Relaxed structures from a DFT study of an adlayer of CHC on Si-terminated CoSi2(111)

They can include metastable forms and reference structures, such as a clean host or a free molecule. Learned potentials proposed many of the starting structures, and made any amorphous part.

A slab (C24Co36H12Si72), relaxed in rev-vdW-DF2 with the first 54 atoms held:
144
Lattice="11.3475 0 0 -5.6737 9.8272 0 0 0 30" pbc="T T F"
Si 0 2.184 6
Si 3.783 2.184 6
Si 7.565 2.184 6
Si -1.891 5.46 6
Si 1.891 5.46 6
Si 5.674 5.46 6
Si -3.782 8.735 6
Si 0 8.735 6
Si 3.783 8.735 6
Co 1.891 1.092 6.772
Co 5.674 1.092 6.772
Co 9.456 1.092 6.772
Co 0 4.368 6.772
Co 3.783 4.368 6.772
Co 7.565 4.368 6.772
Co -1.891 7.643 6.772
Co 1.891 7.643 6.772
Co 5.674 7.643 6.772
Si 0 0 7.544
Si 3.783 0 7.544
Si 7.565 0 7.544
Si -1.891 3.276 7.544
Si 1.891 3.276 7.544
Si 5.674 3.276 7.544
Si -3.783 6.552 7.544
Si 0 6.552 7.544
Si 3.783 6.552 7.544
Si 1.891 1.092 9.088
Si 5.674 1.092 9.088
Si 9.456 1.092 9.088
Si 0 4.368 9.088
Si 3.783 4.368 9.088
Si 7.565 4.368 9.088
Si -1.891 7.643 9.088
Si 1.891 7.643 9.088
Si 5.674 7.643 9.088
Co 0 0 9.861
Co 3.783 0 9.861
Co 7.565 0 9.861
Co -1.891 3.276 9.861
Co 1.891 3.276 9.861
Co 5.674 3.276 9.861
Co -3.783 6.552 9.861
Co 0 6.552 9.861
Co 3.783 6.552 9.861
Si 0 2.184 10.633
Si 3.783 2.184 10.633
Si 7.565 2.184 10.633
Si -1.891 5.46 10.633
Si 1.891 5.46 10.633
Si 5.674 5.46 10.633
Si -3.782 8.735 10.633
Si 0 8.735 10.633
Si 3.783 8.735 10.633
Si 3.767 0.054 12.17
Si 9.472 3.246 12.182
Si 1.878 3.287 12.181
Si 5.739 3.259 12.173
Si -3.753 6.524 12.167
Si 3.81 6.496 12.178
Si 0.009 6.563 12.169
Si 1.907 9.795 12.185
Si 5.656 9.77 12.18
Co -0.006 2.13 12.938
Co -1.858 5.444 12.931
Co -3.789 8.701 12.935
Co -0.028 8.777 12.928
Co 7.61 2.127 12.989
Co 3.813 2.27 12.965
Co 5.743 5.421 12.955
Co 1.881 5.467 12.983
Co 3.76 8.653 12.966
Si 1.907 1.093 13.625
Si -0.018 4.32 13.727
Si -1.905 7.676 13.703
Si 9.491 0.997 13.768
Si 5.658 1.165 13.759
Si 7.633 4.317 13.777
Si 3.78 4.447 13.79
Si 1.83 7.642 13.766
Si 5.671 7.608 13.783
Si -1.951 5.628 15.137
Si -0.053 8.862 15.14
Si -0.054 2.137 15.244
Si 5.791 5.378 15.201
Si -3.883 8.78 15.206
Si 7.679 2.107 15.291
Si 3.745 2.333 15.256
Si 1.777 5.458 15.281
Si 3.731 8.553 15.291
Co 1.963 1.127 15.882
Co -1.958 7.753 16.035
Co 9.539 0.915 16.117
Co 5.681 1.244 16.105
Co 0.001 4.287 16.061
Co 5.677 7.613 16.123
Co 1.649 7.71 16.091
Co 7.755 4.239 16.152
Co 3.79 4.68 16.158
Si 7.482 0.058 16.782
C -1.704 4.802 16.802
C 0.26 0.878 16.908
C 4.593 3.016 16.913
C 2.733 6.182 16.895
C -3.776 7.54 16.913
Si 1.78 3.224 16.976
C -0.35 8.37 17.015
Si 3.389 0.048 17.109
Si 9.443 2.914 17.075
Si 6.365 3.063 17.416
Si 6.88 5.861 17.363
Si 4.588 6.347 17.619
C -0.473 9.767 17.586
C 1.123 1.662 17.709
C 3.498 3.478 17.729
C -0.743 5.274 17.763
C -2.919 8.264 17.769
Si 5.329 9.159 17.756
C 1.934 6.737 17.903
C 3.626 9.809 17.929
Si 0.089 6.875 18.062
C 2.425 9.699 18.495
H 5.516 0.134 18.618
H 1.459 1.294 18.688
H 3.69 3.871 18.736
H -0.644 4.672 18.678
H -2.561 7.837 18.715
H 2.431 7.199 18.765
C 9.656 2.756 18.891
C 6.367 2.743 19.212
C 4.33 6.29 19.432
C 6.114 9.009 19.43
H 2.137 9.299 19.473
C -0.19 7.387 19.814
C -1.463 2.568 20.072
C 6.249 2.523 20.404
C 4.191 6.152 20.635
C -4.793 8.95 20.565
C -0.377 7.728 20.968
H -1.277 2.384 21.11
H 6.171 2.338 21.456
H -4.395 8.871 21.557
H 4.078 6.045 21.695
H -0.545 8.024 21.984

A slab (C24Co36H12Si72), relaxed in rev-vdW-DF2 with the first 54 atoms held:
144
Lattice="11.3475 0 0 -5.6737 9.8272 0 0 0 30" pbc="T T F"
Si 0 2.184 6
Si 3.783 2.184 6
Si 7.565 2.184 6
Si -1.891 5.46 6
Si 1.891 5.46 6
Si 5.674 5.46 6
Si -3.782 8.735 6
Si 0 8.735 6
Si 3.783 8.735 6
Co 1.891 1.092 6.772
Co 5.674 1.092 6.772
Co 9.456 1.092 6.772
Co 0 4.368 6.772
Co 3.783 4.368 6.772
Co 7.565 4.368 6.772
Co -1.891 7.643 6.772
Co 1.891 7.643 6.772
Co 5.674 7.643 6.772
Si 0 0 7.544
Si 3.783 0 7.544
Si 7.565 0 7.544
Si -1.891 3.276 7.544
Si 1.891 3.276 7.544
Si 5.674 3.276 7.544
Si -3.783 6.552 7.544
Si 0 6.552 7.544
Si 3.783 6.552 7.544
Si 1.891 1.092 9.088
Si 5.674 1.092 9.088
Si 9.456 1.092 9.088
Si 0 4.368 9.088
Si 3.783 4.368 9.088
Si 7.565 4.368 9.088
Si -1.891 7.643 9.088
Si 1.891 7.643 9.088
Si 5.674 7.643 9.088
Co 0 0 9.861
Co 3.783 0 9.861
Co 7.565 0 9.861
Co -1.891 3.276 9.861
Co 1.891 3.276 9.861
Co 5.674 3.276 9.861
Co -3.783 6.552 9.861
Co 0 6.552 9.861
Co 3.783 6.552 9.861
Si 0 2.184 10.633
Si 3.783 2.184 10.633
Si 7.565 2.184 10.633
Si -1.891 5.46 10.633
Si 1.891 5.46 10.633
Si 5.674 5.46 10.633
Si -3.782 8.735 10.633
Si 0 8.735 10.633
Si 3.783 8.735 10.633
Si -1.846 3.229 12.147
Si 0.041 0.022 12.191
Si 1.919 3.266 12.194
Si 5.65 3.265 12.161
Si 0.054 6.542 12.169
Si 7.559 6.549 12.165
Si 3.834 6.564 12.207
Si -1.902 9.821 12.191
Si 1.914 9.797 12.176
Co 7.562 2.132 12.916
Co -1.828 5.439 12.87
Co -0.004 8.726 12.922
Co 0.023 2.199 12.976
Co 3.808 2.17 12.98
Co 1.939 5.449 12.959
Co -3.776 8.711 12.967
Co 3.839 8.788 12.99
Co 5.686 5.442 13.118
Si 7.623 4.312 13.414
Si 1.906 7.654 13.64
Si 5.651 1.049 13.747
Si -1.881 7.619 13.7
Si 1.896 1.084 13.759
Si 9.472 1.161 13.786
Si 3.743 4.325 13.811
Si 0.028 4.383 13.77
Si 5.675 7.688 13.804
Si -2.097 5.374 15.053
Si 7.47 2.165 15.166
Si -0.066 8.712 15.209
Si 3.725 2.127 15.287
Si 0.037 2.268 15.332
Si 1.879 5.481 15.276
Si -3.773 8.753 15.288
Si 3.807 8.877 15.282
Si 5.342 5.617 15.354
Co 7.221 4.493 15.576
Co 1.963 7.711 15.926
Co -1.896 7.564 16.016
Co 1.884 1.047 16.081
Co -0.065 4.552 16.127
Co 5.673 1.016 16.161
Co 9.363 1.313 16.156
Co 3.655 4.333 16.246
Co 5.565 7.726 16.229
Si 7.444 6.476 16.595
C 8.271 3.174 16.693
Si 5.559 3.159 16.781
C -1.403 5.754 16.83
Si 3.658 6.568 16.924
Si 0.183 6.777 16.866
Si -1.928 9.723 16.868
C 4.666 9.574 17.02
Si 1.899 9.814 17.019
Si -1.343 3.207 17.323
Si 1.723 3.879 17.42
C 7.179 3.678 17.46
Si 0.696 0.054 17.706
C 1.48 2.053 17.726
C -2.398 6.351 17.656
C 1.523 8.111 17.738
C 9.265 0.228 17.816
C 6.356 7.63 17.889
C 6.166 1.06 17.965
C 4.053 3.707 17.968
H 7.357 4.25 18.378
C 0.625 7.508 18.509
H -2.222 6.69 18.682
C 3.779 6.692 18.749
C -1.942 9.538 18.712
H 9.408 0.627 18.827
C 0.916 1.486 18.819
C -4.64 8.325 18.9
C 6.531 1.15 19.147
C -1.597 3.235 19.143
C 4.219 3.245 19.108
C 1.459 4.612 19.097
H 0.235 7.679 19.51
H 0.678 1.934 19.785
C 3.95 6.814 19.949
H -4.331 8.384 19.931
C -1.917 9.448 19.929
H 4.315 2.802 20.078
H 6.883 1.228 20.156
C 1.135 4.853 20.247
C 9.419 3.297 20.314
H 4.08 6.893 21.009
H -1.898 9.371 20.998
H 0.851 5.119 21.244
H 9.163 3.36 21.353

A slab (C24Co36H12Si72), relaxed in rev-vdW-DF2 with the first 54 atoms held:
144
Lattice="11.3475 0 0 -5.6737 9.8272 0 0 0 30" pbc="T T F"
Si 0 2.184 6
Si 3.783 2.184 6
Si 7.565 2.184 6
Si -1.891 5.46 6
Si 1.891 5.46 6
Si 5.674 5.46 6
Si -3.782 8.735 6
Si 0 8.735 6
Si 3.783 8.735 6
Co 1.891 1.092 6.772
Co 5.674 1.092 6.772
Co 9.456 1.092 6.772
Co 0 4.368 6.772
Co 3.783 4.368 6.772
Co 7.565 4.368 6.772
Co -1.891 7.643 6.772
Co 1.891 7.643 6.772
Co 5.674 7.643 6.772
Si 0 0 7.544
Si 3.783 0 7.544
Si 7.565 0 7.544
Si -1.891 3.276 7.544
Si 1.891 3.276 7.544
Si 5.674 3.276 7.544
Si -3.783 6.552 7.544
Si 0 6.552 7.544
Si 3.783 6.552 7.544
Si 1.891 1.092 9.088
Si 5.674 1.092 9.088
Si 9.456 1.092 9.088
Si 0 4.368 9.088
Si 3.783 4.368 9.088
Si 7.565 4.368 9.088
Si -1.891 7.643 9.088
Si 1.891 7.643 9.088
Si 5.674 7.643 9.088
Co 0 0 9.861
Co 3.783 0 9.861
Co 7.565 0 9.861
Co -1.891 3.276 9.861
Co 1.891 3.276 9.861
Co 5.674 3.276 9.861
Co -3.783 6.552 9.861
Co 0 6.552 9.861
Co 3.783 6.552 9.861
Si 0 2.184 10.633
Si 3.783 2.184 10.633
Si 7.565 2.184 10.633
Si -1.891 5.46 10.633
Si 1.891 5.46 10.633
Si 5.674 5.46 10.633
Si -3.782 8.735 10.633
Si 0 8.735 10.633
Si 3.783 8.735 10.633
Si -1.846 3.219 12.14
Si 3.749 0.002 12.184
Si 1.9 3.268 12.18
Si 5.657 3.295 12.164
Si -3.756 6.546 12.171
Si 0.057 6.553 12.157
Si 3.849 6.563 12.209
Si 1.898 9.801 12.165
Si 5.662 9.812 12.184
Co 7.556 2.149 12.892
Co 0.014 2.161 12.922
Co -1.749 5.393 12.944
Co -0.014 8.747 12.912
Co 3.799 2.196 12.981
Co 1.951 5.448 12.951
Co -3.828 8.712 12.989
Co 3.777 8.757 13.023
Co 5.714 5.477 13.216
Si 7.642 4.319 13.435
Si -1.895 7.644 13.637
Si 1.898 1.088 13.722
Si 5.661 1.067 13.741
Si 9.435 1.129 13.742
Si 1.837 7.639 13.672
Si 0.091 4.302 13.849
Si 3.78 4.34 13.798
Si 5.625 7.714 13.874
Si 7.448 2.291 15.133
Si -2.134 5.538 15.103
Si -0.045 2.084 15.197
Si 1.94 5.457 15.209
Si -0.093 8.79 15.21
Si 3.78 2.155 15.271
Si 3.561 8.674 15.274
Si -3.858 8.873 15.31
Si 5.253 5.625 15.451
Co 7.2 4.62 15.571
Co -2.004 7.78 15.903
Co 1.683 7.545 15.994
Co 1.88 1.236 16.09
Co 9.302 1.433 16.101
Co 5.722 1.09 16.166
Co 0.855 3.837 16.283
Co 5.496 7.785 16.343
Co 3.582 4.27 16.358
C 8.379 3.283 16.631
Si 5.651 3.276 16.713
C -1.379 6.017 16.745
Si 7.397 6.565 16.68
Si 3.734 0.016 16.835
C 4.292 9.567 16.806
Si 3.546 6.591 16.996
Si 0.391 0.032 17.233
Si -1.179 3.394 17.172
Si 0.394 5.888 17.157
Si 1.546 9.528 17.326
C 7.295 3.788 17.425
C -2.343 6.614 17.574
C 8.953 0.21 17.703
C 1.014 7.874 17.857
C 6.1 1.198 17.98
C 1.597 1.656 17.996
Si 2.049 3.452 18.11
C 4.115 3.674 18.079
C 6.135 7.387 18.071
H 7.484 4.354 18.346
H -2.124 6.997 18.574
H 9.223 0.642 18.675
C 0.616 6.895 18.674
C -1.987 9.549 18.655
C 0.811 0.854 18.77
C 3.487 6.673 18.83
C -1.441 3.37 18.993
C 6.437 1.224 19.175
C 4.346 3.277 19.24
C 6.499 7.092 19.212
H 0.335 6.919 19.73
H 0.499 1.002 19.807
C 1.725 4.001 19.84
C -2.025 9.269 19.842
C 3.465 6.776 20.042
H 6.728 1.221 20.207
H 4.487 2.923 20.241
C -1.713 3.381 20.182
H 6.839 6.837 20.196
H -2.072 9.043 20.888
C 1.455 4.17 21.016
H 3.424 6.846 21.11
H -1.905 3.386 21.235
H 1.213 4.351 22.043

A slab (C30Co36H15Si72), relaxed in rev-vdW-DF2 with the first 54 atoms held:
153
Lattice="11.3475 0 0 -5.6737 9.8272 0 0 0 30" pbc="T T F"
Si 0 2.184 6
Si 3.783 2.184 6
Si 7.565 2.184 6
Si -1.891 5.46 6
Si 1.891 5.46 6
Si 5.674 5.46 6
Si -3.782 8.735 6
Si 0 8.735 6
Si 3.783 8.735 6
Co 1.891 1.092 6.772
Co 5.674 1.092 6.772
Co 9.456 1.092 6.772
Co 0 4.368 6.772
Co 3.783 4.368 6.772
Co 7.565 4.368 6.772
Co -1.891 7.643 6.772
Co 1.891 7.643 6.772
Co 5.674 7.643 6.772
Si 0 0 7.544
Si 3.783 0 7.544
Si 7.565 0 7.544
Si -1.891 3.276 7.544
Si 1.891 3.276 7.544
Si 5.674 3.276 7.544
Si -3.783 6.552 7.544
Si 0 6.552 7.544
Si 3.783 6.552 7.544
Si 1.891 1.092 9.088
Si 5.674 1.092 9.088
Si 9.456 1.092 9.088
Si 0 4.368 9.088
Si 3.783 4.368 9.088
Si 7.565 4.368 9.088
Si -1.891 7.643 9.088
Si 1.891 7.643 9.088
Si 5.674 7.643 9.088
Co 0 0 9.861
Co 3.783 0 9.861
Co 7.565 0 9.861
Co -1.891 3.276 9.861
Co 1.891 3.276 9.861
Co 5.674 3.276 9.861
Co -3.783 6.552 9.861
Co 0 6.552 9.861
Co 3.783 6.552 9.861
Si 0 2.184 10.633
Si 3.783 2.184 10.633
Si 7.565 2.184 10.633
Si -1.891 5.46 10.633
Si 1.891 5.46 10.633
Si 5.674 5.46 10.633
Si -3.782 8.735 10.633
Si 0 8.735 10.633
Si 3.783 8.735 10.633
Si 3.767 0.057 12.164
Si -1.865 3.23 12.189
Si 1.874 3.3 12.179
Si 5.735 3.259 12.172
Si 3.798 6.499 12.183
Si 7.582 6.508 12.182
Si 0.003 6.579 12.16
Si 1.936 9.793 12.18
Si 5.672 9.776 12.181
Co 3.802 2.267 12.943
Co -1.849 5.433 12.936
Co -3.78 8.7 12.927
Co -0.009 8.799 12.911
Co 0.024 2.123 12.975
Co 7.601 2.131 12.981
Co 5.704 5.408 12.973
Co 1.855 5.485 12.977
Co 3.794 8.654 12.969
Si 9.492 1.009 13.743
Si 1.931 1.088 13.678
Si -1.88 7.679 13.652
Si 5.658 1.173 13.755
Si -0.021 4.314 13.75
Si 7.619 4.336 13.758
Si 3.745 4.437 13.771
Si 5.698 7.591 13.794
Si 1.855 7.66 13.755
Si -1.932 5.675 15.132
Si -0.033 8.86 15.117
Si 3.773 2.291 15.216
Si -3.823 8.799 15.171
Si -0.056 2.118 15.273
Si 7.614 2.098 15.277
Si 5.7 5.327 15.268
Si 1.743 5.469 15.252
Si 3.786 8.54 15.294
Co 2.051 1.075 15.978
Co -1.882 7.797 15.971
Co 9.463 0.908 16.074
Co 5.579 1.216 16.136
Co 0.063 4.237 16.125
Co 7.694 4.282 16.104
Co 3.612 4.517 16.148
Co 5.759 7.549 16.145
Co 1.652 7.722 16.089
C -1.72 4.754 16.733
Si 7.409 0.055 16.802
C 0.284 0.934 16.826
C -3.66 7.717 16.799
C 4.577 2.972 16.938
C 2.659 6.211 16.862
Si 9.368 2.898 17.044
C -0.272 8.317 16.985
Si 7.148 6.018 17.319
Si 6.364 3.079 17.373
Si 4.449 6.357 17.351
Si 5.376 9.181 17.649
C -0.359 9.691 17.613
Si 3.473 0.353 17.669
C 1.156 1.639 17.708
Si 1.663 3.444 17.708
C -0.82 5.231 17.746
C -2.791 8.398 17.695
C 3.57 3.439 17.834
C 1.849 6.7 17.915
C 3.661 9.763 17.851
Si 0.025 6.82 18.086
C 2.482 9.652 18.456
H -2.495 7.872 18.616
H 0.059 9.82 18.621
H 1.312 1.193 18.701
H -0.81 4.652 18.678
C 9.632 2.691 18.842
H 3.918 3.859 18.785
H 2.376 7.17 18.755
C 6.495 2.621 19.127
C 7.515 5.891 19.095
C 4.443 6.146 19.166
C 6.095 9.042 19.341
C 3.416 1.02 19.398
C 1.395 4.114 19.421
H 2.229 9.271 19.452
C -0.284 7.407 19.809
C -1.351 2.398 19.966
C 8.013 5.627 20.174
C 6.497 2.298 20.301
C 4.417 6.052 20.379
C -4.908 8.935 20.503
C 3.345 1.39 20.555
C 1.273 4.539 20.557
H -1.019 2.123 20.947
C -0.492 7.911 20.898
H -2.895 5.391 21.122
H 6.513 2.003 21.33
H 4.421 5.962 21.446
H 1.142 4.948 21.538
H -4.553 8.815 21.507
H 3.27 1.762 21.556
H -0.7 8.363 21.847

A slab (C30Co36H15Si72), relaxed in rev-vdW-DF2 with the first 54 atoms held:
153
Lattice="11.3475 0 0 -5.6737 9.8272 0 0 0 30" pbc="T T F"
Si 0 2.184 6
Si 3.783 2.184 6
Si 7.565 2.184 6
Si -1.891 5.46 6
Si 1.891 5.46 6
Si 5.674 5.46 6
Si -3.782 8.735 6
Si 0 8.735 6
Si 3.783 8.735 6
Co 1.891 1.092 6.772
Co 5.674 1.092 6.772
Co 9.456 1.092 6.772
Co 0 4.368 6.772
Co 3.783 4.368 6.772
Co 7.565 4.368 6.772
Co -1.891 7.643 6.772
Co 1.891 7.643 6.772
Co 5.674 7.643 6.772
Si 0 0 7.544
Si 3.783 0 7.544
Si 7.565 0 7.544
Si -1.891 3.276 7.544
Si 1.891 3.276 7.544
Si 5.674 3.276 7.544
Si -3.783 6.552 7.544
Si 0 6.552 7.544
Si 3.783 6.552 7.544
Si 1.891 1.092 9.088
Si 5.674 1.092 9.088
Si 9.456 1.092 9.088
Si 0 4.368 9.088
Si 3.783 4.368 9.088
Si 7.565 4.368 9.088
Si -1.891 7.643 9.088
Si 1.891 7.643 9.088
Si 5.674 7.643 9.088
Co 0 0 9.861
Co 3.783 0 9.861
Co 7.565 0 9.861
Co -1.891 3.276 9.861
Co 1.891 3.276 9.861
Co 5.674 3.276 9.861
Co -3.783 6.552 9.861
Co 0 6.552 9.861
Co 3.783 6.552 9.861
Si 0 2.184 10.633
Si 3.783 2.184 10.633
Si 7.565 2.184 10.633
Si -1.891 5.46 10.633
Si 1.891 5.46 10.633
Si 5.674 5.46 10.633
Si -3.782 8.735 10.633
Si 0 8.735 10.633
Si 3.783 8.735 10.633
Si 5.687 9.779 12.139
Si 7.533 0.007 12.161
Si 3.767 0.068 12.162
Si 5.754 3.243 12.18
Si -1.836 3.251 12.194
Si 1.911 3.314 12.171
Si 3.781 6.507 12.177
Si 7.58 6.492 12.18
Si -0.019 6.578 12.174
Co -3.783 8.71 12.867
Co 3.73 8.709 12.915
Co 0.151 2.108 13.022
Co 3.816 2.268 12.953
Co -1.858 5.432 13.012
Co 5.697 5.383 12.97
Co 1.85 5.492 12.965
Co -0.037 8.816 12.956
Co 7.61 2.148 13.127
Si 9.588 1.062 13.503
Si 5.643 7.61 13.592
Si -1.908 7.685 13.664
Si 1.816 7.66 13.713
Si 2.018 1.028 13.79
Si 5.62 1.182 13.803
Si -0.003 4.288 13.76
Si 3.724 4.437 13.774
Si 7.602 4.372 13.841
Si -3.943 8.634 15.105
Si 3.693 2.361 15.242
Si 1.727 5.45 15.247
Si -1.947 5.731 15.225
Si -0.24 8.918 15.178
Si -0.103 1.989 15.322
Si 5.603 5.328 15.27
Si 3.626 8.529 15.279
Si 7.287 2.28 15.403
Co 9.04 0.958 15.614
Co 5.606 7.558 15.839
Co 1.524 7.687 16.029
Co -2.023 7.878 16.009
Co 0.102 4.16 16.105
Co 2.662 0.554 16.156
Co 3.585 4.484 16.177
Co 5.337 1.265 16.309
Co 7.603 4.422 16.303
C 0.78 0.944 16.638
C -1.677 4.644 16.693
Si 7.379 6.653 16.717
Si 7.235 0.031 16.781
Si 9.44 2.779 16.823
C 2.611 6.242 16.85
C -0.239 8.215 17.021
C 4.604 3.051 17.172
Si 4.392 6.481 17.221
Si 5.627 9.254 17.318
C 3.886 9.777 17.257
C -2.767 8.964 17.5
C 1.591 1.625 17.584
Si 6.37 3.084 17.563
Si 1.731 3.471 17.706
C -0.819 5.097 17.742
C -0.108 9.538 17.781
C 1.777 6.703 17.897
C -3.033 7.687 17.9
C 3.599 3.626 17.967
Si 3.924 0.521 18.074
C 7.226 4.965 18.07
Si -0.043 6.707 18.096
C 2.821 9.618 18.071
H 1.608 1.175 18.59
C 9.759 2.444 18.593
H -0.819 4.493 18.656
H 2.283 7.274 18.685
H 0.398 9.535 18.761
H 3.907 4.162 18.872
H -2.674 7.303 18.863
C 4.436 6.416 19.058
C 6.075 9.118 19.11
H 2.849 9.394 19.144
C 6.697 2.262 19.153
C 7.127 5.158 19.288
C 1.346 4.018 19.442
C -1.218 2.221 19.73
C 3.672 1.162 19.757
C -0.409 7.236 19.837
C 6.763 1.705 20.233
H 6.999 5.356 20.333
C 4.254 6.449 20.262
C -4.998 9.114 20.297
C 1.208 4.442 20.576
H -0.885 2.003 20.724
C 3.405 1.567 20.873
C -0.672 7.687 20.938
H 6.829 1.204 21.177
H 4.115 6.477 21.324
H -4.728 9.093 21.332
H 1.034 4.838 21.556
H 3.17 1.961 21.84
H -0.924 8.092 21.898

A slab (C30Co36H15Si72), relaxed in rev-vdW-DF2 with the first 54 atoms held:
153
Lattice="11.3475 0 0 -5.6737 9.8272 0 0 0 30" pbc="T T F"
Si 0 2.184 6
Si 3.783 2.184 6
Si 7.565 2.184 6
Si -1.891 5.46 6
Si 1.891 5.46 6
Si 5.674 5.46 6
Si -3.782 8.735 6
Si 0 8.735 6
Si 3.783 8.735 6
Co 1.891 1.092 6.772
Co 5.674 1.092 6.772
Co 9.456 1.092 6.772
Co 0 4.368 6.772
Co 3.783 4.368 6.772
Co 7.565 4.368 6.772
Co -1.891 7.643 6.772
Co 1.891 7.643 6.772
Co 5.674 7.643 6.772
Si 0 0 7.544
Si 3.783 0 7.544
Si 7.565 0 7.544
Si -1.891 3.276 7.544
Si 1.891 3.276 7.544
Si 5.674 3.276 7.544
Si -3.783 6.552 7.544
Si 0 6.552 7.544
Si 3.783 6.552 7.544
Si 1.891 1.092 9.088
Si 5.674 1.092 9.088
Si 9.456 1.092 9.088
Si 0 4.368 9.088
Si 3.783 4.368 9.088
Si 7.565 4.368 9.088
Si -1.891 7.643 9.088
Si 1.891 7.643 9.088
Si 5.674 7.643 9.088
Co 0 0 9.861
Co 3.783 0 9.861
Co 7.565 0 9.861
Co -1.891 3.276 9.861
Co 1.891 3.276 9.861
Co 5.674 3.276 9.861
Co -3.783 6.552 9.861
Co 0 6.552 9.861
Co 3.783 6.552 9.861
Si 0 2.184 10.633
Si 3.783 2.184 10.633
Si 7.565 2.184 10.633
Si -1.891 5.46 10.633
Si 1.891 5.46 10.633
Si 5.674 5.46 10.633
Si -3.782 8.735 10.633
Si 0 8.735 10.633
Si 3.783 8.735 10.633
Si 3.748 0.034 12.156
Si 7.548 0.013 12.173
Si -1.84 3.253 12.204
Si 1.909 3.279 12.191
Si 5.713 3.256 12.159
Si -3.761 6.524 12.17
Si 0.062 6.535 12.192
Si 3.777 6.491 12.17
Si 5.622 9.803 12.163
Co 3.817 2.213 12.924
Co 5.699 5.399 12.927
Co -3.835 8.739 12.897
Co 3.702 8.685 12.909
Co -0.023 8.781 12.944
Co 0.067 2.12 13.008
Co 7.578 2.192 13.001
Co -1.832 5.478 12.975
Co 1.96 5.42 13.136
Si 5.592 7.617 13.619
Si 9.467 1.048 13.673
Si -1.921 7.723 13.653
Si 1.967 1.08 13.782
Si 5.692 1.149 13.761
Si -0.016 4.328 13.764
Si 7.664 4.373 13.771
Si 1.804 7.642 13.771
Si 3.87 4.32 13.945
Si 5.837 5.469 15.147
Si -4.037 8.632 15.115
Si 3.861 2.159 15.19
Si -1.977 5.801 15.199
Si 3.604 8.56 15.238
Si -0.174 8.937 15.188
Si -0.077 2.126 15.294
Si 7.536 2.217 15.324
Si 1.819 5.315 15.394
Co 9.339 0.945 15.94
Co 5.513 7.547 15.904
Co -2.08 7.974 15.971
Co 2.447 0.64 16.115
Co 0.033 4.236 16.106
Co 1.536 7.728 16.083
Co 7.658 4.393 16.161
Co 5.69 1.298 16.402
Co 4.988 3.842 16.429
C 0.547 0.953 16.689
C -1.722 4.745 16.698
Si 7.466 0.002 16.866
Si 9.375 2.899 16.948
C 2.62 6.203 16.868
Si 7.234 6.787 17.014
C -0.303 8.283 17.01
Si 4.441 6.006 17.182
C -2.838 9.193 17.373
Si 5.437 9.229 17.392
C 1.344 1.673 17.603
Si 1.658 3.503 17.586
C 9.396 0.064 17.673
C 6.427 4.165 17.748
C -0.83 5.209 17.726
C 3.553 3.594 17.828
C -0.221 9.57 17.791
C 1.856 6.715 17.918
C -3.04 7.955 17.921
C 4.351 2.396 17.968
C 7.245 5.238 18.023
Si 0.013 6.789 18.077
Si 3.879 0.624 18.272
Si 6.142 2.493 18.389
C 2.683 9.635 18.46
H 1.438 1.226 18.61
H -0.81 4.616 18.647
H 3.727 4.269 18.679
H 0.39 9.493 18.705
C 9.455 2.74 18.766
H 7.987 5.162 18.832
H 2.416 7.142 18.761
H -2.588 7.659 18.878
C 4.596 6.156 19.02
C 5.909 9.143 19.176
C 1.333 4.006 19.353
H 2.634 9.219 19.47
C -0.321 7.278 19.829
C 6.572 1.828 20.032
C 9.659 2.609 19.959
C 3.444 0.649 20.057
C 4.634 6.206 20.237
C 6.035 9.153 20.387
C 1.245 4.346 20.52
H 9.829 2.469 21.006
C -0.551 7.649 20.965
C 3.149 0.884 21.214
C 6.717 1.391 21.159
H 4.687 6.264 21.305
H -5.15 9.134 21.445
H 1.142 4.671 21.536
H -0.782 7.991 21.953
H 6.854 0.995 22.145
H 2.883 1.094 22.23
